Relaxed surfaces of Sc2GeP (Cmcm)

Miller indices refer to the conventional cell with roughly a = 3.9 Å, b = 20.8 Å, c = 3.8 Å. A slab's termination, or an adsorbate's site, needn't be the most stable one. Unless it was free, the lattice is the bulk crystal's, which may come from another functional.

A (010) slab (2 Ge, 2 P and 4 Sc atoms), relaxed in r2SCAN with the first 4 atoms held:
8
Lattice="3.756 0 0 0 3.9044 0 0 0 22.7646" pbc="T T F"
Sc 0.939 0 6.306
Ge 2.817 1.952 6.517
Ge 0.939 1.952 8.491
Sc 2.817 0 8.937
P 2.817 0 11.471
Sc 0.939 1.952 11.529
Sc 2.817 0 14.026
P 0.939 1.952 14.178

A (010) slab (2 Ge, 2 P and 4 Sc atoms), relaxed in r2SCAN with the first 4 atoms held:
8
Lattice="3.756 0 0 0 3.9044 0 0 0 22.7646" pbc="T T F"
P 0.939 1.952 6.126
Sc 2.817 0 6.252
P 2.817 0 8.795
Sc 0.939 1.952 8.799
Sc 2.817 0 11.344
Ge 0.939 1.952 11.764
Ge 2.817 1.952 13.749
Sc 0.939 0 13.961

A (010) slab with O added as an adsorbate (4 Ge, 1 O, 4 P and 8 Sc atoms), relaxed in r2SCAN with the first 8 atoms held:
17
Lattice="3.756 3.9044 0 -3.756 3.9044 0 0 0 22.7646" pbc="T T F"
P 0.939 1.952 6.126
P 0.939 5.857 6.126
Sc -0.939 3.904 6.252
Sc 2.817 3.904 6.252
Sc 0.939 1.952 8.799
P -0.939 3.904 8.795
P 2.817 3.904 8.795
Sc 0.939 5.857 8.799
Sc -0.935 3.906 11.367
Sc 2.82 3.904 11.363
Ge 0.942 1.952 11.61
Ge 0.943 5.859 11.738
Ge -0.542 1.956 13.614
Ge -1.335 5.863 13.619
Sc -2.817 3.528 14.223
Sc 0.939 4.291 14.224
O 0.938 5.862 15.326

A (010) slab (4 Ge, 4 P and 8 Sc atoms), relaxed in r2SCAN with the first 8 atoms held:
16
Lattice="3.756 3.9044 0 -3.756 3.9044 0 0 0 22.7646" pbc="T T F"
P 0.939 1.952 6.126
P 0.939 5.857 6.126
Sc -0.939 3.904 6.252
Sc 2.817 3.904 6.252
Sc 0.939 1.952 8.799
P -0.939 3.904 8.795
P 2.817 3.904 8.795
Sc 0.939 5.857 8.799
Sc -0.936 3.903 11.344
Sc 2.819 3.903 11.344
Ge 0.941 1.95 11.769
Ge 0.941 5.856 11.766
Ge -0.937 1.951 13.738
Ge -0.937 5.856 13.74
Sc -2.816 3.903 13.957
Sc 0.941 3.904 13.956

A (010) slab with S added as an adsorbate (4 Ge, 4 P, 1 S and 8 Sc atoms), relaxed in r2SCAN with the first 8 atoms held:
17
Lattice="3.756 3.9044 0 -3.756 3.9044 0 0 0 22.7646" pbc="T T F"
P 0.939 1.952 6.126
P 0.939 5.857 6.126
Sc -0.939 3.904 6.252
Sc 2.817 3.904 6.252
Sc 0.939 1.952 8.799
P -0.939 3.904 8.795
P 2.817 3.904 8.795
Sc 0.939 5.857 8.799
Sc -0.932 3.905 11.352
Sc 2.823 3.905 11.352
Ge 0.947 1.953 11.699
Ge 0.946 5.857 11.776
Ge -0.765 1.953 13.604
Ge -1.094 5.858 13.603
Sc -2.807 3.791 14.153
Sc 0.949 4.02 14.153
S 0.941 5.858 15.769
